Relaxed structures from a DFT study of these cases:
- the reaction Co* + Cl* + CH4(g) → Co(CH3)* + HCl(g) at the added Co atom (originally bonded to 4 Cl) on CoCl2(10-14) with one added CoCl2 unit
- the reaction Co(CH3)* + Cl* → CoCl(CH3)(g) at the added Co atom (originally bonded to 4 Cl) on CoCl2(10-14) with one added CoCl2 unit
- the reaction Co* + 2 Cl* → CoCl2(g) at the added Co atom (originally bonded to 4 Cl) on CoCl2(10-14) with one added CoCl2 unit
- the reaction Co* + 2 Cl* + CH4(g) → CoCl(CH3)(g) + HCl(g) at the added Co atom (originally bonded to 4 Cl) on CoCl2(10-14) with one added CoCl2 unit
- the etch reaction CoCl2(s) + CH4(g) → CoCl(CH3)(g) + HCl(g) of bulk CoCl2 (R-3m)
- the added Co atom (originally bonded to 4 Cl) carrying 1 CH3 (the surface has 1 Cl fewer) on CoCl2(10-14) with one added CoCl2 unit

They can include metastable forms and reference structures, such as a clean host or a free molecule. Learned potentials proposed many of the starting structures, and made any amorphous part.

A slab (CCl49Co25H3, net moment 75 μB), relaxed in r2SCAN+rVV10 with the first 18 atoms held:
78
Lattice="12.6963 0 0 4.9352 11.6979 0 0 0 30" pbc="T T F"
Cl 12.586 0.162 6.004
Cl 2.826 2.115 6
Cl 5.766 4.064 6.002
Cl 8.706 6.013 6.003
Cl 11.646 7.96 6.004
Cl 14.584 9.909 6.005
Cl 7.898 0.851 6.411
Cl 10.836 2.801 6.411
Cl 13.774 4.753 6.413
Cl 4.016 6.702 6.414
Cl 6.955 8.65 6.414
Cl 9.894 10.598 6.411
Co 10.335 0.365 6.519
Co 13.272 2.317 6.518
Co 3.514 4.268 6.518
Co 6.454 6.216 6.52
Co 9.395 8.165 6.52
Co 12.332 10.114 6.519
Co 7.792 1.01 8.821
Co 10.73 2.957 8.822
Co 13.667 4.915 8.823
Co 3.911 6.859 8.838
Co 6.846 8.813 8.825
Co 9.79 10.759 8.821
Cl 10.195 0.572 8.857
Cl 5.408 1.413 8.871
Cl 13.133 2.528 8.853
Cl 8.348 3.363 8.868
Cl 3.374 4.479 8.855
Cl 11.285 5.311 8.875
Cl 6.312 6.429 8.857
Cl 14.23 7.267 8.9
Cl 9.252 8.377 8.854
Cl 4.46 9.209 8.899
Cl 12.196 10.324 8.857
Cl 7.406 11.162 8.874
Cl 7.727 1.112 11.258
Co 5.348 1.51 11.317
Cl 2.947 1.946 11.305
Cl 10.661 3.051 11.262
Co 8.278 3.46 11.312
Cl 5.878 3.892 11.302
Cl 13.601 4.988 11.268
Co 11.216 5.396 11.32
Cl 8.815 5.84 11.304
Cl 3.856 6.942 11.293
Co 14.159 7.339 11.346
Cl 11.75 7.772 11.31
Cl 6.802 8.905 11.27
Co 4.417 9.305 11.344
Cl 9.729 10.857 11.262
Co 7.352 11.26 11.32
Cl 4.955 11.693 11.313
Cl 14.729 9.687 11.454
Co 2.815 2.139 13.647
Co 5.749 4.089 13.643
Co 8.687 6.034 13.646
Co 11.62 7.971 13.65
Co 12.585 0.193 13.654
Cl 5.258 1.655 13.733
Cl 8.185 3.597 13.728
Cl 11.103 5.528 13.735
Cl 7.276 11.416 13.737
Cl 13.99 7.399 13.775
Cl 4.427 9.482 13.773
Cl 10.238 0.475 13.921
Co 14.726 9.695 13.917
Cl 12.266 10.241 13.904
Cl 13.255 2.326 14.191
Cl 3.499 4.287 14.165
Cl 6.443 6.238 14.164
Cl 9.397 8.183 14.195
Co 13.467 11.591 15.573
H 7.194 1.983 16.081
Cl 14.675 9.765 16.261
C 7.634 1.192 16.694
H 6.841 0.689 17.256
H 8.343 1.639 17.398

A slab (CCl49Co25H3, net moment 75 μB), relaxed in r2SCAN+rVV10 with the first 18 atoms held:
78
Lattice="12.6963 0 0 4.9352 11.6979 0 0 0 30" pbc="T T F"
Cl 12.586 0.162 6.004
Cl 2.826 2.115 6
Cl 5.766 4.064 6.002
Cl 8.706 6.013 6.003
Cl 11.646 7.96 6.004
Cl 14.584 9.909 6.005
Cl 7.898 0.851 6.411
Cl 10.836 2.801 6.411
Cl 13.774 4.753 6.413
Cl 4.016 6.702 6.414
Cl 6.955 8.65 6.414
Cl 9.894 10.598 6.411
Co 10.335 0.365 6.519
Co 13.272 2.317 6.518
Co 3.514 4.268 6.518
Co 6.454 6.216 6.52
Co 9.395 8.165 6.52
Co 12.332 10.114 6.519
Co 7.791 1.011 8.82
Co 10.729 2.959 8.82
Co 13.667 4.915 8.824
Co 3.911 6.86 8.838
Co 6.846 8.814 8.824
Co 9.79 10.76 8.82
Cl 10.195 0.573 8.857
Cl 5.408 1.413 8.871
Cl 13.133 2.528 8.853
Cl 8.347 3.364 8.87
Cl 3.373 4.479 8.855
Cl 11.285 5.312 8.875
Cl 6.313 6.43 8.856
Cl 14.23 7.267 8.899
Cl 9.253 8.378 8.854
Cl 4.46 9.209 8.9
Cl 12.196 10.324 8.857
Cl 7.405 11.162 8.875
Cl 7.726 1.111 11.259
Co 5.349 1.51 11.318
Cl 2.947 1.945 11.304
Cl 10.663 3.051 11.262
Co 8.28 3.459 11.314
Cl 5.879 3.892 11.301
Cl 13.601 4.991 11.269
Co 11.218 5.395 11.322
Cl 8.815 5.839 11.302
Cl 3.856 6.942 11.293
Co 14.157 7.343 11.343
Cl 11.748 7.773 11.31
Cl 6.803 8.904 11.27
Co 4.42 9.302 11.348
Cl 9.73 10.856 11.263
Co 7.353 11.259 11.321
Cl 4.957 11.692 11.313
Cl 14.731 9.689 11.455
Co 2.814 2.14 13.646
Co 5.747 4.091 13.642
Co 8.684 6.036 13.644
Co 12.588 0.191 13.654
Cl 5.257 1.657 13.733
Cl 8.183 3.599 13.73
Cl 11.101 5.53 13.737
Co 11.617 7.971 13.651
Cl 7.277 11.417 13.739
Cl 13.99 7.4 13.772
Cl 4.428 9.481 13.775
Cl 10.242 0.475 13.918
Co 14.725 9.693 13.917
Cl 12.268 10.242 13.91
Cl 13.254 2.325 14.191
Cl 3.497 4.289 14.162
Cl 6.439 6.241 14.162
Cl 9.393 8.186 14.189
Co 13.469 11.588 15.574
H 7.193 1.976 16.07
Cl 14.676 9.761 16.261
C 7.644 1.198 16.692
H 6.86 0.709 17.277
H 8.366 1.658 17.372

A slab (CCl49Co25H3, net moment 75 μB), relaxed in r2SCAN+rVV10 with the first 18 atoms held:
78
Lattice="12.6963 0 0 4.9352 11.6979 0 0 0 30" pbc="T T F"
Cl 12.586 0.162 6.004
Cl 2.826 2.115 6
Cl 5.766 4.064 6.002
Cl 8.706 6.013 6.003
Cl 11.646 7.96 6.004
Cl 14.584 9.909 6.005
Cl 7.898 0.851 6.411
Cl 10.836 2.801 6.411
Cl 13.774 4.753 6.413
Cl 4.016 6.702 6.414
Cl 6.955 8.65 6.414
Cl 9.894 10.598 6.411
Co 10.335 0.365 6.519
Co 13.272 2.317 6.518
Co 3.514 4.268 6.518
Co 6.454 6.216 6.52
Co 9.395 8.165 6.52
Co 12.332 10.114 6.519
Co 7.8 1.003 8.82
Co 10.734 2.951 8.82
Co 13.669 4.915 8.823
Co 3.906 6.873 8.84
Co 6.836 8.818 8.83
Co 9.791 10.757 8.818
Cl 10.203 0.566 8.859
Cl 5.419 1.408 8.863
Cl 13.137 2.523 8.854
Cl 8.352 3.355 8.862
Cl 3.375 4.488 8.855
Cl 11.286 5.302 8.865
Cl 6.305 6.439 8.857
Cl 14.228 7.273 8.901
Cl 9.243 8.379 8.853
Cl 4.451 9.227 8.914
Cl 12.199 10.321 8.855
Cl 7.4 11.164 8.876
Cl 7.738 1.105 11.263
Co 5.364 1.505 11.308
Cl 2.97 1.946 11.27
Cl 10.662 3.044 11.262
Co 8.281 3.457 11.304
Cl 5.885 3.891 11.278
Cl 13.601 4.988 11.263
Co 11.215 5.388 11.31
Cl 8.808 5.83 11.276
Cl 3.846 6.966 11.298
Cl 11.738 7.758 11.266
Cl 6.783 8.913 11.279
Cl 9.741 10.852 11.254
Co 7.363 11.262 11.314
Co 14.148 7.343 11.353
Co 4.392 9.332 11.362
Cl 4.968 11.697 11.398
Cl 14.7 9.709 11.485
Co 2.867 2.187 13.6
Co 5.761 4.12 13.615
Co 8.673 6.051 13.613
Co 11.581 7.991 13.594
Cl 5.274 1.684 13.727
Cl 8.176 3.612 13.728
Cl 11.078 5.537 13.722
Cl 7.365 11.429 13.729
Co 12.731 0.157 13.79
Cl 13.967 7.389 13.767
Cl 4.37 9.47 13.811
Co 14.546 9.754 13.931
Cl 10.295 0.519 14.014
Cl 12.233 10.156 13.987
Cl 13.311 2.388 14.069
Cl 3.519 4.335 14.138
Cl 6.432 6.269 14.139
Cl 9.344 8.198 14.14
Co 16.128 11.357 15.948
H 6.098 11.215 16.163
Cl 14.743 9.663 16.315
C 0.301 0.009 16.615
H 0.513 1.069 16.759
H 5.095 11.241 17.604

A slab (CCl49Co25H3, net moment 73 μB), relaxed in r2SCAN+rVV10 with the first 18 atoms held:
78
Lattice="12.6963 0 0 4.9352 11.6979 0 0 0 30" pbc="T T F"
Cl 12.586 0.162 6.004
Cl 2.826 2.115 6
Cl 5.766 4.064 6.002
Cl 8.706 6.013 6.003
Cl 11.646 7.96 6.004
Cl 14.584 9.909 6.005
Cl 7.898 0.851 6.411
Cl 10.836 2.801 6.411
Cl 13.774 4.753 6.413
Cl 4.016 6.702 6.414
Cl 6.955 8.65 6.414
Cl 9.894 10.598 6.411
Co 10.335 0.365 6.519
Co 13.272 2.317 6.518
Co 3.514 4.268 6.518
Co 6.454 6.216 6.52
Co 9.395 8.165 6.52
Co 12.332 10.114 6.519
Cl 10.208 0.582 8.849
Co 7.804 1.008 8.82
Co 10.733 2.977 8.821
Co 13.672 4.919 8.831
Co 3.913 6.852 8.84
Co 6.844 8.799 8.83
Cl 12.187 10.32 8.846
Co 9.777 10.753 8.803
Cl 5.416 1.424 8.857
Cl 13.145 2.539 8.853
Cl 8.342 3.365 8.906
Cl 3.381 4.475 8.864
Cl 11.294 5.332 8.893
Cl 6.31 6.413 8.866
Cl 14.23 7.269 8.893
Cl 9.242 8.361 8.85
Cl 4.463 9.204 8.897
Cl 7.39 11.156 8.878
Cl 7.761 1.054 11.242
Cl 10.718 3.059 11.242
Cl 9.711 10.804 11.209
Co 5.361 1.494 11.255
Cl 13.618 5.028 11.288
Co 11.234 5.417 11.345
Cl 3.837 6.957 11.3
Co 14.155 7.378 11.337
Cl 11.758 7.819 11.347
Cl 6.779 8.894 11.283
Co 4.399 9.297 11.341
Cl 14.691 9.754 11.332
Co 7.338 11.24 11.325
Cl 4.937 11.678 11.33
Cl 2.953 1.92 11.352
Co 8.31 3.442 11.352
Cl 8.838 5.837 11.383
Cl 5.94 3.792 11.617
Cl 5.235 1.253 13.624
Co 12.55 0.185 13.668
Co 2.744 2.012 13.694
Cl 8.483 3.462 13.718
Co 8.753 5.923 13.744
Co 11.568 7.96 13.689
Co 14.616 9.972 13.672
Cl 11.2 5.553 13.782
Cl 14.009 7.596 13.77
Cl 4.303 9.452 13.777
Cl 7.204 11.35 13.789
Cl 10.305 0.413 14.22
Cl 13.202 2.343 14.153
Co 6.028 3.624 14.234
Cl 9.357 8.151 14.23
Cl 12.317 10.239 14.241
Cl 3.684 3.914 14.504
Cl 6.601 5.914 14.51
Co 6.686 0.418 15.313
Cl 6.645 2.435 16.222
H 10.13 10.345 16.222
C 10.647 11.186 16.684
H 5.023 0.182 17.162
H 11.412 10.845 17.389

A slab (CCl49Co25H3, net moment 73 μB), relaxed in r2SCAN+rVV10 with the first 18 atoms held:
78
Lattice="12.6963 0 0 4.9352 11.6979 0 0 0 30" pbc="T T F"
Cl 12.586 0.162 6.004
Cl 2.826 2.115 6
Cl 5.766 4.064 6.002
Cl 8.706 6.013 6.003
Cl 11.646 7.96 6.004
Cl 14.584 9.909 6.005
Cl 7.898 0.851 6.411
Cl 10.836 2.801 6.411
Cl 13.774 4.753 6.413
Cl 4.016 6.702 6.414
Cl 6.955 8.65 6.414
Cl 9.894 10.598 6.411
Co 10.335 0.365 6.519
Co 13.272 2.317 6.518
Co 3.514 4.268 6.518
Co 6.454 6.216 6.52
Co 9.395 8.165 6.52
Co 12.332 10.114 6.519
Co 7.793 1.009 8.815
Co 10.73 2.957 8.817
Co 13.668 4.917 8.826
Co 3.91 6.861 8.846
Co 6.845 8.813 8.827
Co 9.792 10.759 8.817
Cl 10.195 0.57 8.857
Cl 5.409 1.414 8.864
Cl 13.134 2.529 8.853
Cl 8.347 3.363 8.864
Cl 3.374 4.48 8.856
Cl 11.285 5.311 8.874
Cl 6.312 6.43 8.857
Cl 14.232 7.267 8.913
Cl 9.253 8.377 8.853
Cl 4.46 9.207 8.915
Cl 12.198 10.323 8.856
Cl 7.407 11.162 8.874
Cl 0.037 0.003 11.318
Cl 7.725 1.11 11.253
Co 5.35 1.515 11.306
Cl 2.956 1.952 11.305
Cl 10.657 3.044 11.255
Co 8.277 3.457 11.305
Cl 5.878 3.896 11.292
Cl 13.599 4.985 11.271
Co 11.214 5.387 11.318
Cl 8.806 5.832 11.305
Cl 3.857 6.941 11.31
Cl 11.737 7.765 11.317
Cl 6.809 8.903 11.271
Cl 9.74 10.86 11.255
Co 7.366 11.257 11.317
Co 14.156 7.338 11.37
Co 4.425 9.305 11.369
Cl 14.736 9.681 11.466
Co 2.817 2.123 13.647
Co 5.735 4.106 13.626
Co 8.698 6.023 13.647
Co 12.581 0.16 13.654
Cl 5.27 1.666 13.733
Cl 8.17 3.588 13.731
Cl 11.097 5.492 13.725
Co 11.646 7.965 13.653
Cl 7.316 11.407 13.724
Cl 13.962 7.378 13.804
Cl 4.468 9.496 13.806
Cl 10.239 0.552 13.88
Co 14.744 9.672 13.887
Cl 12.18 10.276 13.898
Cl 13.268 2.276 14.241
Cl 3.49 4.278 14.169
Cl 6.45 6.239 14.17
Cl 9.426 8.153 14.234
Co 13.665 11.3 15.319
H 7.428 1.581 15.865
Cl 14.746 9.675 16.287
C 7.912 0.869 16.536
H 7.207 0.304 17.145
H 8.724 1.308 17.114

A slab (CCl49Co25H3, net moment 73 μB), relaxed in r2SCAN+rVV10 with the first 18 atoms held:
78
Lattice="12.6963 0 0 4.9352 11.6979 0 0 0 30" pbc="T T F"
Cl 12.586 0.162 6.004
Cl 2.826 2.115 6
Cl 5.766 4.064 6.002
Cl 8.706 6.013 6.003
Cl 11.646 7.96 6.004
Cl 14.584 9.909 6.005
Cl 7.898 0.851 6.411
Cl 10.836 2.801 6.411
Cl 13.774 4.753 6.413
Cl 4.016 6.702 6.414
Cl 6.955 8.65 6.414
Cl 9.894 10.598 6.411
Co 10.335 0.365 6.519
Co 13.272 2.317 6.518
Co 3.514 4.268 6.518
Co 6.454 6.216 6.52
Co 9.395 8.165 6.52
Co 12.332 10.114 6.519
Co 7.785 1.028 8.803
Co 10.718 2.985 8.807
Co 13.672 4.922 8.836
Co 3.911 6.852 8.85
Co 6.844 8.794 8.829
Cl 12.189 10.32 8.846
Co 9.793 10.756 8.808
Cl 10.199 0.588 8.853
Cl 5.395 1.419 8.869
Cl 13.141 2.548 8.852
Cl 8.343 3.374 8.899
Cl 3.38 4.48 8.866
Cl 11.295 5.334 8.875
Cl 6.307 6.415 8.865
Cl 14.237 7.26 8.92
Cl 9.245 8.363 8.856
Cl 4.461 9.192 8.9
Cl 7.412 11.143 8.86
Cl 7.712 1.04 11.21
Cl 10.72 3.082 11.238
Cl 9.726 10.838 11.246
Cl 5.015 11.679 11.209
Co 5.356 1.489 11.315
Cl 2.971 1.946 11.313
Cl 13.608 5.026 11.317
Co 11.215 5.399 11.325
Cl 3.843 6.959 11.342
Cl 11.72 7.757 11.267
Cl 6.779 8.884 11.29
Co 4.389 9.314 11.346
Co 7.375 11.236 11.301
Co 8.337 3.357 11.4
Cl 5.943 3.851 11.438
Cl 8.768 5.768 11.363
Co 14.152 7.366 11.389
Cl 14.697 9.696 11.364
Cl 10.344 0.691 13.319
Co 12.639 0.252 13.534
Co 11.627 8.188 13.55
Co 8.843 6.25 13.602
Co 2.844 2.151 13.652
Cl 12.184 10.386 13.713
Cl 7.257 11.41 13.72
Cl 5.214 1.548 13.787
Cl 8.23 3.068 13.842
Co 5.811 3.9 13.767
Cl 11.063 5.579 13.775
Cl 4.278 9.62 13.797
Co 14.543 10.067 13.814
Cl 13.934 7.634 13.863
Cl 13.291 2.368 14.165
Cl 3.578 4.273 14.236
Cl 9.413 8.373 14.17
Cl 6.753 5.919 14.438
Co 8.862 1.247 15.015
Cl 14.424 11.044 16.006
H 6.902 1.298 16.383
C 7.857 1.809 16.554
H 7.723 2.891 16.569
H 8.317 1.447 17.471

A slab (CCl49Co25H3, net moment 75 μB), relaxed in r2SCAN+rVV10 with the first 18 atoms held:
78
Lattice="12.6963 0 0 4.9352 11.6979 0 0 0 30" pbc="T T F"
Cl 12.586 0.162 6.004
Cl 2.826 2.115 6
Cl 5.766 4.064 6.002
Cl 8.706 6.013 6.003
Cl 11.646 7.96 6.004
Cl 14.584 9.909 6.005
Cl 7.898 0.851 6.411
Cl 10.836 2.801 6.411
Cl 13.774 4.753 6.413
Cl 4.016 6.702 6.414
Cl 6.955 8.65 6.414
Cl 9.894 10.598 6.411
Co 10.335 0.365 6.519
Co 13.272 2.317 6.518
Co 3.514 4.268 6.518
Co 6.454 6.216 6.52
Co 9.395 8.165 6.52
Co 12.332 10.114 6.519
Co 7.791 1.011 8.82
Co 10.729 2.959 8.821
Co 13.667 4.915 8.824
Co 3.912 6.859 8.838
Co 6.846 8.813 8.824
Co 9.791 10.76 8.821
Cl 10.195 0.573 8.858
Cl 5.408 1.413 8.871
Cl 13.132 2.529 8.853
Cl 8.348 3.364 8.87
Cl 3.373 4.479 8.855
Cl 11.285 5.312 8.875
Cl 6.314 6.43 8.856
Cl 14.23 7.267 8.898
Cl 9.253 8.378 8.854
Cl 4.46 9.209 8.898
Cl 12.196 10.324 8.857
Cl 7.406 11.162 8.875
Cl 7.726 1.111 11.259
Co 5.348 1.511 11.316
Cl 2.946 1.946 11.303
Cl 10.663 3.052 11.263
Co 8.28 3.459 11.315
Cl 5.88 3.893 11.301
Cl 13.6 4.991 11.269
Co 11.217 5.397 11.321
Cl 8.814 5.839 11.304
Cl 3.856 6.943 11.292
Co 14.158 7.343 11.343
Cl 11.748 7.774 11.311
Cl 6.802 8.904 11.269
Co 4.417 9.306 11.342
Cl 9.729 10.857 11.262
Co 7.354 11.258 11.321
Cl 4.958 11.693 11.311
Cl 14.73 9.689 11.453
Co 2.814 2.142 13.645
Co 5.747 4.092 13.642
Co 8.685 6.036 13.646
Co 12.586 0.191 13.652
Cl 5.255 1.657 13.732
Cl 8.182 3.598 13.732
Cl 11.101 5.531 13.737
Co 11.618 7.972 13.653
Cl 7.276 11.417 13.737
Cl 13.99 7.401 13.772
Cl 4.43 9.482 13.772
Cl 10.24 0.475 13.911
Co 14.728 9.693 13.916
Cl 12.268 10.244 13.91
Cl 13.254 2.325 14.19
Cl 3.496 4.291 14.161
Cl 6.44 6.242 14.162
Cl 9.393 8.187 14.19
Co 13.469 11.588 15.573
H 7.164 1.961 16.081
Cl 14.681 9.762 16.259
C 7.661 1.206 16.695
H 6.918 0.711 17.327
H 8.405 1.695 17.332
